Relaxed structures from a DFT study of gaseous Ca(O2CH)2; name: bis(formato)calcium

They can include metastable forms and fragments. An ion may have rearranged or come apart. Learned potentials proposed many of the starting structures.

The neutral form of Ca(O2CH)2 (2 C, 1 Ca, 2 H and 4 O atoms, singlet), relaxed in ωB97X-D3(BJ):
9
pbc="F F F"
Ca 0.002 0.004 0.001
O 2.009 -0.084 -1.114
C 1.389 -0.36 -2.179
O 0.132 -0.467 -2.243
H 1.974 -0.516 -3.099
O -1.156 1.361 1.447
C -1.389 0.359 2.179
O -0.981 -0.806 1.911
H -1.979 0.508 3.097

The cation of Ca(O2CH)2 (2 C, 1 Ca, 2 H and 4 O atoms, charge +1, doublet), relaxed in ωB97X-D3(BJ):
9
pbc="F F F"
Ca -0.828 0.917 -0.11
O 1.987 -0.26 -3.346
C 1.651 -0.505 -2.134
O 0.763 0.064 -1.516
H 2.289 -1.315 -1.724
O -0.59 1.157 2.065
C -1.475 0.266 2.241
O -2.037 -0.309 1.26
H -1.761 -0.013 3.263

The anion of Ca(O2CH)2 (2 C, 1 Ca, 2 H and 4 O atoms, charge -1, doublet), relaxed in ωB97X-D3(BJ):
9
pbc="F F F"
Ca 0.906 -0.49 0.68
O 1.746 0.545 -1.29
C 1.114 -0.288 -1.986
O 0.399 -1.21 -1.514
H 1.189 -0.206 -3.089
O -0.488 1.258 1.446
C -1.353 0.417 1.807
O -1.227 -0.826 1.68
H -2.285 0.8 2.267
